Relaxed structures: Pm-3m K3AuO(110) on Pmc21 AlGaN2(100) [wurtzite (11-20)]

2 cells of K3AuO(110) on 3 of AlGaN2(100), with [001] along [010]; the film is strained by +4.8% and +4.1% in the plane and −2.9% along its normal. The learned potential PET-MAD placed the film on the substrate, for up to three pairs of terminations. DFT then relaxed up to 6 Å on each side of the interface, with the rest of the substrate held and the rest of the film rigid, and the same atoms of each slab alone.

The interface (36 Al, 12 Au, 36 Ga, 36 K, 72 N and 12 O atoms), relaxed in r2SCAN+rVV10:
204
Lattice="0 5.4351 0 -15.2632 0 0 0 0 53.76" pbc="T T F"
N -12.029 1.844 7.005
N -6.941 1.844 7.005
N -1.853 1.844 7.005
N -14.574 3.591 7.005
N -9.486 3.591 7.005
N -4.398 3.591 7.005
Al -10.269 1.993 7.217
Al -5.181 1.993 7.217
Al -0.094 1.993 7.217
Al -12.814 3.441 7.22
Al -7.726 3.441 7.22
Al -2.639 3.441 7.22
Ga -12.71 0.9 8.521
Ga -7.622 0.9 8.521
Ga -2.534 0.9 8.521
Ga -15.253 4.534 8.523
Ga -10.166 4.534 8.523
Ga -5.078 4.534 8.523
N -14.666 0.937 8.573
N -9.578 0.937 8.573
N -4.49 0.937 8.573
N -12.123 4.497 8.575
N -7.035 4.497 8.575
N -1.947 4.497 8.575
N -12.069 1.841 10.139
N -6.981 1.841 10.139
N -1.893 1.841 10.139
N -14.613 3.593 10.139
N -9.526 3.593 10.139
N -4.438 3.593 10.139
Al -15.261 1.819 10.164
Al -10.173 1.819 10.164
Al -5.085 1.819 10.164
Al -12.718 3.615 10.165
Al -7.63 3.615 10.165
Al -2.542 3.615 10.165
N -14.675 0.94 11.717
Ga -12.716 0.913 11.713
N -9.587 0.94 11.717
Ga -7.629 0.913 11.713
N -4.5 0.94 11.717
Ga -2.541 0.913 11.713
Ga -15.26 4.521 11.713
N -12.131 4.494 11.717
Ga -10.172 4.521 11.713
N -7.043 4.494 11.717
Ga -5.084 4.521 11.713
N -1.956 4.494 11.717
Al -10.176 1.816 13.282
Al -5.088 1.816 13.282
Al 0 1.816 13.282
N -12.064 1.854 13.282
N -6.976 1.854 13.282
N -1.889 1.854 13.282
N -14.608 3.581 13.282
Al -12.72 3.619 13.282
N -9.52 3.581 13.282
Al -7.632 3.619 13.282
N -4.433 3.581 13.282
Al -2.544 3.619 13.282
N -14.683 0.944 14.852
Ga -12.722 0.915 14.852
N -9.595 0.944 14.852
Ga -7.634 0.915 14.852
N -4.507 0.944 14.852
Ga -2.546 0.915 14.852
N -12.139 4.491 14.852
Ga -10.178 4.52 14.852
N -7.051 4.491 14.852
Ga -5.09 4.52 14.852
N -1.963 4.491 14.852
Ga -0.002 4.52 14.852
Al -10.176 1.816 16.423
Al -5.088 1.816 16.423
Al 0 1.816 16.423
N -12.064 1.854 16.423
N -6.976 1.854 16.423
N -1.889 1.854 16.423
N -14.608 3.581 16.423
Al -12.72 3.619 16.423
N -9.52 3.581 16.423
Al -7.632 3.619 16.423
N -4.433 3.581 16.423
Al -2.544 3.619 16.423
N -14.683 0.944 17.994
Ga -12.722 0.915 17.994
N -9.595 0.944 17.994
Ga -7.634 0.915 17.994
N -4.507 0.944 17.994
Ga -2.546 0.915 17.994
N -12.139 4.491 17.994
Ga -10.178 4.52 17.994
N -7.051 4.491 17.994
Ga -5.09 4.52 17.994
N -1.963 4.491 17.994
Ga -0.002 4.52 17.994
Al -15.247 1.819 19.574
Al -10.186 1.832 19.551
N -6.974 1.843 19.564
Al -5.084 1.799 19.58
N -1.88 1.842 19.556
N -12.075 1.862 19.584
N -14.606 3.592 19.564
Al -12.716 3.636 19.58
N -9.511 3.593 19.556
Al -7.615 3.616 19.574
N -4.443 3.572 19.584
Al -2.555 3.603 19.551
Ga -7.628 0.898 21.113
N -4.498 0.903 21.138
Ga -2.546 0.875 21.083
N -9.591 0.98 21.114
Ga -15.26 4.537 21.113
N -12.13 4.531 21.137
N -1.96 4.454 21.114
Ga -10.177 4.56 21.083
N -14.677 0.962 21.155
Ga -12.713 0.961 21.213
N -7.045 4.472 21.155
Ga -5.081 4.474 21.213
N -6.952 1.829 22.705
N -1.871 1.787 22.698
Al -10.181 1.912 22.676
Al -2.55 3.523 22.675
N -14.583 3.606 22.705
N -9.502 3.648 22.698
Al -5.072 1.738 22.766
Al -15.23 1.843 22.765
N -12.056 1.934 22.795
N -4.425 3.501 22.795
Al -7.598 3.591 22.765
Al -12.703 3.696 22.766
Ga -2.719 0.584 23.922
Ga -10.351 4.851 23.922
Ga -7.681 0.668 24.022
Ga -0.05 4.767 24.022
N -4.496 0.77 24.249
N -9.488 1.015 24.153
N -1.856 4.419 24.153
N -12.128 4.665 24.25
N -14.661 1.016 24.322
N -7.029 4.419 24.323
Ga -12.745 1.106 24.527
Ga -5.114 4.328 24.527
K -9.962 2.74 25.945
K -2.33 2.694 25.945
O -12.301 1.703 26.239
O -4.669 3.73 26.238
K -5.329 0.944 26.712
K -12.963 4.489 26.711
Au -8.603 0.154 27.184
Au -0.977 5.28 27.186
K -14.97 2.456 28.531
K -7.339 2.976 28.531
K -11.097 1.919 28.683
K -3.465 3.51 28.683
O -9.147 2.673 30.341
O -1.514 2.759 30.342
Au -5.35 0.219 30.426
Au -12.982 5.21 30.426
K -9.005 5.381 30.45
K -1.374 0.051 30.45
K -14.847 2.716 32.146
K -11.031 2.716 32.146
K -7.215 2.716 32.146
K -3.4 2.716 32.146
O -12.939 2.716 33.927
O -5.308 2.716 33.927
K -12.939 5.433 33.927
Au -9.123 5.433 33.927
K -5.308 5.433 33.927
Au -1.492 5.433 33.927
K -14.847 2.716 35.707
K -11.031 2.716 35.707
K -7.215 2.716 35.707
K -3.4 2.716 35.707
O -9.123 2.716 37.487
O -1.492 2.716 37.487
Au -12.939 5.433 37.487
K -9.123 5.433 37.487
Au -5.308 5.433 37.487
K -1.492 5.433 37.487
K -14.847 2.716 39.268
K -11.031 2.716 39.268
K -7.215 2.716 39.268
K -3.4 2.716 39.268
O -12.939 2.716 41.048
O -5.308 2.716 41.048
K -12.939 5.433 41.048
Au -9.123 5.433 41.048
K -5.308 5.433 41.048
Au -1.492 5.433 41.048
K -15.042 2.714 42.587
K -7.411 2.714 42.587
K -11.246 2.719 43.088
K -3.614 2.719 43.088
Au -13.272 0.008 44.485
Au -5.64 0.008 44.485
K -9.419 0.004 44.556
K -1.788 0.004 44.556
O -9.075 2.716 44.552
O -1.443 2.716 44.552
K -14.745 2.716 45.975
K -7.114 2.716 45.975

The strained slab of Pm-3m K3AuO(110) alone (12 Au, 36 K and 12 O atoms), relaxed in r2SCAN+rVV10:
60
Lattice="0 5.4351 0 -15.2632 0 0 0 0 33.6" pbc="T T F"
K -10.595 2.719 6.563
K -2.965 2.712 6.563
K -5.265 0 7.984
O -12.55 2.711 7.967
O -4.919 2.715 7.968
K -12.897 5.429 7.982
Au -9.178 0.002 8.058
Au -1.548 5.429 8.058
K -14.794 2.709 9.358
K -7.163 2.72 9.357
K -10.966 2.698 9.964
K -3.334 2.722 9.964
O -8.791 2.709 11.432
O -1.159 2.71 11.432
Au -12.683 5.425 11.513
K -8.76 5.426 11.479
Au -5.05 5.429 11.514
K -1.129 5.428 11.479
K -14.514 2.707 13.235
K -10.698 2.707 13.235
K -6.882 2.707 13.235
K -3.066 2.707 13.235
O -12.606 2.707 15.015
O -4.974 2.707 15.015
K -12.606 5.425 15.015
Au -8.79 5.425 15.015
K -4.974 5.425 15.015
Au -1.158 5.425 15.015
K -14.514 2.707 16.796
K -10.698 2.707 16.796
K -6.882 2.707 16.796
K -3.066 2.707 16.796
O -8.79 2.707 18.576
O -1.158 2.707 18.576
Au -12.606 5.425 18.576
K -8.79 5.425 18.576
Au -4.974 5.425 18.576
K -1.158 5.425 18.576
K -14.514 2.707 20.357
K -10.698 2.707 20.357
K -6.882 2.707 20.357
K -3.066 2.707 20.357
O -12.606 2.707 22.137
O -4.974 2.707 22.137
K -12.606 5.425 22.137
Au -8.79 5.425 22.137
K -4.974 5.425 22.137
Au -1.158 5.425 22.137
K -14.709 2.705 23.676
K -7.077 2.705 23.676
K -10.912 2.71 24.177
K -3.281 2.71 24.177
O -8.741 2.708 25.64
O -1.11 2.708 25.64
Au -12.938 5.434 25.574
K -9.086 5.43 25.645
Au -5.307 5.434 25.574
K -1.454 5.43 25.645
K -14.412 2.707 27.063
K -6.78 2.707 27.063

The interface (36 Al, 12 Au, 36 Ga, 36 K, 72 N and 12 O atoms), relaxed in r2SCAN+rVV10:
204
Lattice="0 5.4351 0 -15.2632 0 0 0 0 53.76" pbc="T T F"
N -14.648 0.947 7
N -9.56 0.947 7
N -4.472 0.947 7
N -12.105 4.485 7.001
N -7.017 4.485 7.001
N -1.93 4.485 7.001
Ga -12.839 0.736 7.18
Ga -7.752 0.736 7.18
Ga -2.664 0.736 7.18
Ga -10.296 4.695 7.18
Ga -5.208 4.695 7.18
Ga -0.12 4.695 7.18
Al -15.259 1.836 8.508
N -12.06 1.845 8.533
Al -10.171 1.836 8.508
N -6.972 1.845 8.533
Al -5.084 1.836 8.508
N -1.884 1.845 8.533
N -14.607 3.588 8.534
Al -12.718 3.597 8.507
N -9.519 3.588 8.534
Al -7.631 3.597 8.507
N -4.431 3.588 8.534
Al -2.543 3.597 8.507
Ga -12.723 0.906 10.133
Ga -7.635 0.906 10.133
Ga -2.547 0.906 10.133
N -14.685 0.953 10.11
N -9.597 0.953 10.11
N -4.509 0.953 10.11
N -12.142 4.481 10.109
Ga -10.18 4.528 10.134
N -7.054 4.481 10.109
Ga -5.092 4.528 10.134
N -1.966 4.481 10.109
Ga -0.004 4.528 10.134
N -12.069 1.85 11.683
Al -10.177 1.818 11.685
N -6.981 1.85 11.683
Al -5.09 1.818 11.685
N -1.894 1.85 11.683
Al -0.002 1.818 11.685
N -14.614 3.585 11.684
Al -12.722 3.617 11.684
N -9.526 3.585 11.684
Al -7.634 3.617 11.684
N -4.438 3.585 11.684
Al -2.546 3.617 11.684
N -14.683 0.944 13.253
Ga -12.722 0.915 13.253
N -9.595 0.944 13.253
Ga -7.634 0.915 13.253
N -4.507 0.944 13.253
Ga -2.546 0.915 13.253
N -12.139 4.491 13.253
Ga -10.178 4.52 13.253
N -7.051 4.491 13.253
Ga -5.09 4.52 13.253
N -1.963 4.491 13.253
Ga -0.002 4.52 13.253
Al -10.176 1.816 14.823
Al -5.088 1.816 14.823
Al 0 1.816 14.823
N -12.064 1.854 14.823
N -6.976 1.854 14.823
N -1.889 1.854 14.823
N -14.608 3.581 14.823
Al -12.72 3.619 14.823
N -9.52 3.581 14.823
Al -7.632 3.619 14.823
N -4.433 3.581 14.823
Al -2.544 3.619 14.823
N -14.683 0.944 16.394
Ga -12.722 0.915 16.394
N -9.595 0.944 16.394
Ga -7.634 0.915 16.394
N -4.507 0.944 16.394
Ga -2.546 0.915 16.394
N -12.139 4.491 16.394
Ga -10.178 4.52 16.394
N -7.051 4.491 16.394
Ga -5.09 4.52 16.394
N -1.963 4.491 16.394
Ga -0.002 4.52 16.394
Al -10.176 1.816 17.965
Al -5.088 1.816 17.965
Al 0 1.816 17.965
N -12.064 1.854 17.965
N -6.976 1.854 17.965
N -1.889 1.854 17.965
N -14.608 3.581 17.965
Al -12.72 3.619 17.965
N -9.52 3.581 17.965
Al -7.632 3.619 17.965
N -4.433 3.581 17.965
Al -2.544 3.619 17.965
Ga -12.739 0.899 19.515
N -9.591 0.948 19.534
N -4.497 0.947 19.518
Ga -2.532 0.912 19.542
N -12.129 4.488 19.518
Ga -10.164 4.523 19.542
Ga -5.107 4.535 19.515
N -1.959 4.487 19.534
N -14.694 0.925 19.554
Ga -7.633 0.939 19.557
N -7.063 4.51 19.555
Ga -0.002 4.496 19.558
Al -5.093 1.858 21.036
Al -12.725 3.577 21.036
N -12.078 1.806 21.089
Al -10.176 1.825 21.09
N -1.906 1.832 21.127
N -6.98 1.894 21.125
N -14.612 3.541 21.125
N -9.538 3.603 21.127
N -4.447 3.629 21.089
Al -2.545 3.61 21.09
Al -0.011 1.768 21.172
Al -7.643 3.666 21.172
Ga -12.763 0.793 22.633
N -4.507 1.018 22.644
N -12.139 4.417 22.644
Ga -5.132 4.642 22.633
Ga -2.528 0.889 22.745
N -9.586 0.965 22.678
Ga -10.159 4.546 22.746
N -1.954 4.469 22.678
N -14.706 0.86 22.763
Ga -7.638 1 22.774
Ga -0.007 4.435 22.774
N -7.074 4.575 22.763
Al -5.288 2.207 23.823
Al -12.92 3.228 23.823
Al -10.255 2.04 24.026
Al -2.623 3.395 24.026
N -12.017 1.736 24.146
N -4.386 3.698 24.146
N -1.919 1.773 24.316
N -6.988 2 24.279
N -14.619 3.434 24.279
N -9.551 3.662 24.316
Al -0.062 1.651 24.486
Al -7.693 3.784 24.486
K -4.989 0.076 25.795
K -12.622 5.359 25.794
O -14.9 1.009 26.093
O -7.268 4.425 26.093
K -7.629 1.868 26.797
Au -10.956 2.381 26.832
Au -3.322 3.053 26.831
K -15.259 3.565 26.798
K -1.887 0.481 27.892
K -9.519 4.952 27.892
K -13.219 0.66 28.652
K -5.588 4.77 28.651
O -3.578 0.055 30.068
O -11.209 5.379 30.068
Au -7.397 2.482 30.225
K -10.982 2.705 30.151
K -3.349 2.729 30.151
Au -15.027 2.951 30.225
K -13.089 0 31.888
K -9.273 0 31.888
K -5.457 0 31.888
K -1.641 0 31.888
O -14.996 0 33.669
O -7.365 0 33.669
K -14.996 2.717 33.669
Au -11.181 2.717 33.669
K -7.365 2.717 33.669
Au -3.549 2.717 33.669
K -13.089 0 35.449
K -9.273 0 35.449
K -5.457 0 35.449
K -1.641 0 35.449
O -11.181 0 37.23
O -3.549 0 37.23
Au -14.996 2.717 37.23
K -11.181 2.717 37.23
Au -7.365 2.717 37.23
K -3.549 2.717 37.23
K -13.089 0 39.01
K -9.273 0 39.01
K -5.457 0 39.01
K -1.641 0 39.01
O -14.996 0 40.791
O -7.365 0 40.791
K -14.996 2.717 40.791
Au -11.181 2.717 40.791
K -7.365 2.717 40.791
Au -3.549 2.717 40.791
K -9.468 5.433 42.329
K -1.836 5.433 42.329
K -13.303 0.003 42.83
K -5.671 0.003 42.83
Au -7.698 2.726 44.227
Au -0.066 2.726 44.227
O -11.132 0 44.294
O -3.5 0 44.294
K -11.477 2.723 44.299
K -3.845 2.723 44.299
K -9.171 0 45.717
K -1.539 0 45.717
